Relaxed structures: amorphous B67N17Si16 at 2.272 g/cm³

A learned potential made each cell by melting and quenching, and DFT then relaxed it at 0 K.

A cell of the glass, at a fixed density (B67N17Si16), relaxed in r2SCAN+rVV10:
100
Lattice="10.1049 0 0 0 10.1049 0 0 0 10.1049" pbc="T T T"
B 1.556 1.427 0.016
N 2.238 5.53 0.03
B 1.575 9.673 0.218
B 7.019 3.309 0.302
B 2.38 4.098 0.329
B 6.19 9.651 0.359
N 6.768 0.823 0.505
B 3.466 1.804 0.58
N 4.328 7.362 0.919
B 9.38 1.157 1.099
B 9.851 9.561 1.082
N 6.555 8.566 1.248
B 2.065 0.723 1.528
B 7.694 1.405 1.489
B 0.794 2.051 1.544
Si 3.043 6.198 1.47
B 8.072 8.42 1.542
N 7.375 2.87 1.616
N 3.495 1.138 1.814
B 5.446 7.821 1.802
B 1.235 9.329 1.904
B 1.43 3.557 2.049
B 8.612 0.08 2.342
B 3.098 4.252 2.314
B 0.311 0.556 2.444
Si 9.857 4.905 2.645
N 2.23 6.979 2.837
Si 9.211 7.274 2.827
N 4.286 3.49 2.871
Si 7.701 3.762 3.039
B 1.281 8.05 2.992
Si 4.207 1.801 3.284
N 5.425 7.691 3.294
B 1.674 4.144 3.645
B 1.157 9.64 3.748
B 7.833 0.588 3.828
Si 5.382 4.431 3.882
B 9.597 10.082 3.893
B 5.998 1.238 4.241
Si 2.52 5.892 4.18
N 4.257 5.691 4.281
B 4.828 6.936 4.346
B 0.062 8.356 4.267
B 5.929 8.458 4.382
B 7.716 2.311 4.452
B 6.654 9.828 4.66
Si 0.103 4.324 4.973
B 2.274 10.097 4.964
B 9.003 1.07 5.093
B 2.995 1.655 5.059
B 2.176 3.212 5.122
B 9.095 2.846 5.499
B 6.276 2.25 5.581
N 5.168 7.738 5.594
B 5.881 3.91 5.838
B 0.242 7.499 5.845
B 5.97 0.611 5.944
B 1.79 6.517 5.949
N 2.542 9.142 6.007
B 7.649 10.099 6.025
B 7.495 3.113 6.144
Si 4.093 3.195 6.217
B 0.254 5.744 6.289
B 10.078 1.719 6.365
B 1.696 2.069 6.392
Si 4.079 8.743 6.535
B 1.661 8.106 6.633
B 3.576 1.331 6.704
B 2.27 3.75 6.777
N 4.766 0.209 6.887
B 8.787 0.77 6.928
B 7.105 1.581 7.074
B 5.537 7.06 7.112
B 8.725 2.593 7.221
B 1.738 5.269 7.237
B 9.316 6.793 7.24
B 8.445 9.251 7.283
Si 6.192 5.167 7.353
B 2.608 6.844 7.52
B 0.126 8.314 7.504
B 2.89 2.434 7.787
N 4.098 7.498 7.826
Si 7.425 7.658 7.893
B 0.16 5.379 8.05
B 9.598 9.859 8.205
B 5.367 0.345 8.303
N 6.291 1.421 8.311
B 1.56 7.885 8.507
Si 9.33 3.663 8.813
B 0.051 6.99 8.801
B 1.623 6.079 8.853
N 2.337 8.75 9.446
N 5.146 9.542 9.409
B 2.797 2.647 9.49
Si 7.394 4.995 9.499
Si 3.983 8.26 9.533
B 6.635 1.865 9.622
B 0.048 0.403 9.667
Si 8.503 7.134 9.955
B 0 2.187 10.077

A cell of the glass, at a fixed density (B67N17Si16), relaxed in r2SCAN+rVV10:
100
Lattice="10.1049 0 0 0 10.1049 0 0 0 10.1049" pbc="T T T"
B 2.876 8.987 0.024
Si 5.561 0.421 0.234
B 5.399 2.49 0.231
Si 3.486 3.919 0.224
B 0.805 10.028 0.284
Si 1.053 7.273 0.531
B 0.969 2.356 0.636
N 0.219 1.155 0.771
N 0.315 8.862 0.915
N 7.341 4.765 0.952
B 3.879 9.674 1.191
Si 6.899 3.164 1.395
B 9.094 1.183 1.524
Si 3.829 1.629 1.526
N 0.893 3.38 1.659
N 8.449 2.46 1.769
B 2.051 4.215 1.777
B 9.209 8.859 1.754
B 5.526 9.198 1.767
B 8.254 7.485 1.869
N 8.563 0.017 2.111
B 6.691 8.095 2.098
Si 7.716 5.721 2.343
Si 1.538 6.793 2.718
Si 9.589 3.307 2.755
Si 6.996 0.254 2.875
N 2.068 5.113 2.908
N 6.195 3.28 2.984
B 4.225 9.61 2.97
N 8.945 4.832 3.213
N 6.145 5.776 3.178
B 5.472 6.996 3.331
B 4.269 1.287 3.405
B 5.858 1.934 3.422
B 9.681 7.473 3.441
B 5.679 4.443 3.628
Si 3.563 7.789 3.632
B 5.8 8.736 3.558
B 9.706 5.778 4
N 10.06 2.285 4.117
B 1.724 4.577 4.197
B 1.409 2.099 4.487
N 2.215 3.274 4.635
B 3.397 0.672 4.721
B 10.052 8.606 4.722
N 1.927 0.777 4.779
N 0.709 5.327 4.888
B 6.696 9.585 4.893
B 4.694 1.967 4.978
B 4.913 4.155 5.05
B 9.304 1.699 5.201
B 9.191 7.221 5.268
B 1.087 9.816 5.346
B 3.469 3.373 5.404
B 3.169 7.534 5.556
B 8.293 8.904 5.569
B 9.495 0.026 5.651
B 6.11 1.014 5.665
B 6.282 8.134 5.707
B 1.573 8.281 5.796
B 0.578 6.223 5.991
B 4.379 0.688 6.093
B 7.154 2.219 6.336
B 8.658 2.932 6.337
B 5.975 4.942 6.302
B 6.307 6.612 6.326
B 4.828 7.471 6.416
B 4.227 4.683 6.473
B 7.931 7.479 6.537
B 3.53 6.289 6.618
B 1.978 6.936 6.674
B 7.198 3.938 6.833
B 9.165 6.236 6.805
N 3.342 3.526 7.031
B 8.765 4.562 7.024
B 5.017 5.987 7.435
Si 0.744 9.125 7.432
B 8.625 9.093 7.364
Si 4.581 9.254 7.369
Si 3.742 1.849 7.629
B 6.625 1.302 7.655
B 9.575 3.25 7.863
B 8.273 1.945 8.03
B 9.051 7.533 7.986
B 7.874 0.219 8.199
B 6.703 2.883 8.196
Si 2.218 4.325 8.205
B 2.524 6.297 8.174
N 0.822 3.345 8.333
B 2.901 8.79 8.449
B 8.002 3.914 8.499
B 6.113 10.071 8.496
N 2.384 1.359 8.583
B 5.398 1.857 8.712
B 1.945 10.103 9.006
B 1.687 2.472 9.236
Si 4.351 6.055 9.42
B 2.783 7.394 9.487
B 7.979 4.977 9.827
Si 8.955 6.76 9.86

A cell of the glass, at a fixed density (B67N17Si16), relaxed in r2SCAN+rVV10:
100
Lattice="10.1049 0 0 0 10.1049 0 0 0 10.1049" pbc="T T T"
Si 3.517 6.655 0.011
B 6.233 8.238 0.05
N 1.658 2.334 0.248
B 7.232 2.558 0.342
B 9.125 6.685 0.349
B 7.992 8.309 0.399
B 6.542 5.315 0.536
B 0.724 3.317 0.728
Si 5.354 9.954 0.677
B 5.973 3.687 0.808
B 1.921 7.411 0.975
B 7.291 0.926 1.07
B 0.481 6.567 1.147
B 3.364 10.028 1.094
Si 3.054 1.787 1.224
B 6.551 6.95 1.29
B 8.368 9.765 1.35
B 4.557 3.142 1.406
B 7.915 5.885 1.453
B 6.722 2.419 2.036
Si 0.875 4.888 2.045
B 6.289 0.684 2.44
N 3.595 2.928 2.388
Si 2.966 8.728 2.467
B 9.24 9.124 2.508
Si 0.7 7.915 2.81
N 7.376 3.138 3.104
Si 8.164 4.739 3.095
N 2.304 5.231 3.082
Si 5.955 7.308 3.139
N 9.827 4.329 3.25
Si 7.438 9.057 3.434
Si 2.809 3.716 3.636
B 0.107 3.113 3.881
B 4.268 8.182 3.879
N 1.455 2.707 4.021
B 7.876 2.288 4.143
B 2.252 6.265 4.071
B 6.205 0.408 4.16
N 9.243 2.209 4.45
N 7.574 5.269 4.675
B 6.391 6.057 4.689
B 0.845 6.988 4.682
B 1.842 1.564 4.822
B 5.002 9.445 4.911
N 6.963 1.501 5.029
N 3.238 1.553 4.998
B 3.594 6.924 4.992
N 3.725 3.981 5.052
B 9.695 1.117 5.25
N 0.929 0.705 5.492
B 4.272 0.757 5.516
B 3.913 2.69 5.557
B 3.679 5.268 5.73
B 4.66 7.999 5.749
B 2.074 6.448 5.814
B 7.842 4.57 5.927
B 5.142 6.283 5.857
B 6.273 2.449 5.96
N 8.883 0.437 6.217
B 7.533 0.688 6.228
B 0.391 7.002 6.317
N 4.951 1.964 6.35
N 6.849 3.635 6.439
B 4.247 9.478 6.488
B 3.291 7.98 6.758
Si 9.537 5.1 6.996
Si 0.281 0.088 7.078
B 2.644 5.353 7.208
B 4.418 5.449 7.28
B 4.864 7.146 7.379
B 9.14 7.082 7.403
B 1.884 7.312 7.354
B 4.528 0.815 7.474
N 0.491 3.777 7.508
B 0.346 8.26 7.797
Si 6.642 0.149 7.91
B 1.881 4.01 7.877
Si 5.961 4.244 7.914
B 7.603 7.111 7.93
B 3.341 6.657 8.113
N 0.455 1.329 8.285
B 9.979 2.694 8.296
B 6.031 7.384 8.561
B 3.395 1.359 8.661
B 8.756 6.071 8.761
B 7.266 8.573 8.762
B 6.896 5.717 8.866
B 2.718 2.997 9.009
B 8.943 7.839 9.011
B 1.582 1.303 9.224
B 5.046 1.284 9.158
B 5.919 2.823 9.302
Si 1.777 8.516 9.408
B 6.686 1.253 9.515
B 2.71 0.019 9.587
B 4.216 2.688 9.828
Si 8.985 3.331 9.926
B 8.233 5.177 10.037
B 5.545 6.605 10.076

A cell of the glass, at a fixed density (B67N17Si16), relaxed in r2SCAN+rVV10:
100
Lattice="10.1049 0 0 0 10.1049 0 0 0 10.1049" pbc="T T T"
Si 5.96 4.044 0.328
N 3.354 6.3 0.472
B 2.377 9.647 0.528
Si 5.022 6.746 0.656
B 2.092 7.062 0.703
B 8.279 7.18 0.742
B 6.644 2.164 0.96
B 3.917 9.404 1.006
Si 9.526 0.2 1.334
B 5.326 8.605 1.295
Si 10.068 2.892 1.43
B 3.522 1.939 1.584
N 6.066 5.354 1.632
B 8.579 8.598 1.637
B 7.316 6.318 1.673
B 1.264 9.668 1.729
B 5.204 1.972 1.78
B 6.886 8.072 1.832
B 2.841 0.358 2.01
Si 8.125 2.093 2.369
Si 1.902 2.364 2.502
B 8.9 7.102 2.624
Si 1.508 7.557 2.61
Si 4.214 9.349 3.126
B 7.298 6.964 3.202
B 7.937 8.477 3.177
B 6.03 4.973 3.298
B 1.988 9.529 3.253
B 5.444 2.004 3.412
N 0.085 6.874 3.358
B 2.919 8.041 3.931
B 5.755 3.486 4.128
N 6.696 5.945 4.102
B 8.209 1.028 4.156
N 1.441 2.474 4.174
B 7.189 2.496 4.193
B 4.939 0.675 4.32
B 2.68 3.29 4.496
B 7.934 9.48 4.453
B 4.23 2.508 4.598
B 1.181 9.863 4.701
B 6.679 0.547 4.814
N 2.596 4.661 4.781
B 10.102 6.589 4.775
B 9.552 0.151 5.099
B 0.861 1.45 5.112
B 2.769 5.88 5.146
N 9.269 5.655 5.5
B 3.136 7.439 5.523
B 6.867 3.466 5.607
Si 7.51 5.388 5.617
B 4.157 1.333 5.849
B 7.788 1.929 5.796
B 2.055 8.713 5.799
B 5.337 0.074 5.916
B 0.352 8.825 5.859
B 7.108 9.034 5.905
Si 2.4 0.544 6.219
B 9.505 1.433 6.248
B 1.099 7.27 6.175
Si 4.835 3.356 6.51
Si 4.735 8.343 6.539
B 6.779 0.683 6.722
B 10.055 5.27 6.715
B 9.371 9.791 6.843
B 6.715 7.747 6.985
B 6.666 2.448 7.069
N 7.058 6.271 7.082
B 5.224 1.25 7.253
B 9.228 2.791 7.333
N 0.036 3.967 7.318
N 0.733 6.392 7.293
B 7.564 9.377 7.523
B 9.854 0.954 8.118
B 4.42 9.207 8.349
Si 1.7 0.827 8.376
B 7.473 3.128 8.387
B 6.617 5.723 8.388
B 5.771 8.013 8.46
B 8.979 9.488 8.519
B 1.35 6.27 8.614
N 2.218 2.43 8.735
Si 1.082 3.694 8.701
B 4.671 0.835 8.872
N 2.063 5.047 8.938
B 7.342 0.093 9.047
N 6.927 4.428 8.997
B 8.978 2.43 9.074
N 5.787 6.713 9.151
B 3.241 9.82 9.252
B 8.9 0.737 9.601
B 7.483 1.778 9.577
Si 9.572 7.879 9.624
N 1.116 7.206 9.7
B 5.542 9.49 9.728
Si 3.609 2.38 9.766
B 3.255 5.084 9.778
B 6.075 0.989 9.872
N 9.946 3.275 9.885
N 4.271 4.027 9.864

A cell of the glass, at a fixed density (B67N17Si16), relaxed in r2SCAN+rVV10:
100
Lattice="10.1049 0 0 0 10.1049 0 0 0 10.1049" pbc="T T T"
B 2.835 3.789 0.039
B 0.998 0.989 0.111
B 8.642 9.068 0.093
B 6.567 9.809 0.209
B 9.338 1.629 0.312
N 3.529 8.915 0.341
B 9.982 3.343 0.404
B 1.868 6.934 0.442
B 8.073 0.585 0.481
B 1.639 2.538 0.526
B 9.432 6.268 0.555
Si 6.833 7.815 0.645
B 6.608 1.553 0.666
B 4.391 9.97 0.781
B 3.961 4.993 0.936
B 2.26 5.203 0.876
B 9.625 0.163 1.136
B 9.114 7.832 1.113
B 2.73 8.137 1.262
B 9.508 4.71 1.411
B 0.851 5.804 1.531
B 1.018 3.991 1.653
N 6.251 1.975 2.102
N 4.562 0.089 2.192
B 8.232 4.026 2.419
B 6.859 6.679 2.433
B 6.908 3.163 2.547
B 8.353 5.642 2.642
N 9.159 8.207 2.579
B 5.143 1.336 2.716
B 6.786 4.875 2.728
B 4.119 5.222 2.705
N 2.944 8.363 2.665
B 9.368 9.612 2.71
B 1.126 6.462 3.06
B 3.906 9.308 3.08
B 8.305 7.287 3.362
B 5.578 5.949 3.467
Si 1.59 4.045 3.61
N 3.273 4.427 3.631
B 2.156 7.624 3.586
N 4.445 1.837 3.883
B 6.526 7.466 4.017
N 0.87 5.657 4.312
B 6.099 4.481 4.382
Si 8.868 0.485 4.46
Si 4.415 3.461 4.518
N 4.118 9.476 4.526
B 3.782 0.8 4.623
Si 9.155 5.662 4.596
N 1.331 2.902 4.885
N 2.225 7.62 5.049
B 7.938 7.187 5.064
Si 5.776 9.093 5.091
B 6.428 6.155 5.223
N 2.549 0.793 5.366
Si 9.885 2.285 5.402
B 2.386 2.2 5.544
B 6.886 3.477 5.491
B 1.794 6.291 5.484
B 7.139 0.448 5.566
Si 2.598 9.176 5.846
B 6.372 1.999 6.149
N 3.626 2.899 6.09
Si 8.643 4.088 6.202
Si 8.212 8.857 6.212
B 9.964 9.888 6.317
N 1.07 9.28 6.726
B 4.667 1.854 6.769
B 2.433 5.43 6.874
Si 5.669 6.788 7.05
B 3.371 4.018 7.118
B 5.109 8.741 7.053
B 4.5 0.257 7.372
B 7.328 1.285 7.361
N 3.576 9.128 7.378
B 4.072 5.711 7.542
Si 9.313 1.485 7.63
B 5.898 2.656 7.737
B 0.749 10.014 7.892
B 4.918 4.144 8.128
B 9.099 4.735 8.059
Si 6.379 9.898 8.239
B 1.997 4.281 8.311
B 2.556 6.131 8.348
B 4.487 1.764 8.513
Si 7.978 8.2 8.492
B 3.458 3.187 8.674
B 0.377 3.877 8.706
B 8.257 5.804 9.001
B 6.809 6.632 8.992
Si 2.67 8.841 8.964
N 2.041 7.211 9.105
N 1.457 10.094 9.097
B 0.152 2.268 9.232
Si 4.986 5.77 9.376
B 5.766 2.437 9.58
B 9.366 4.852 9.686
B 5.244 0.769 9.787
B 4.647 3.752 9.875
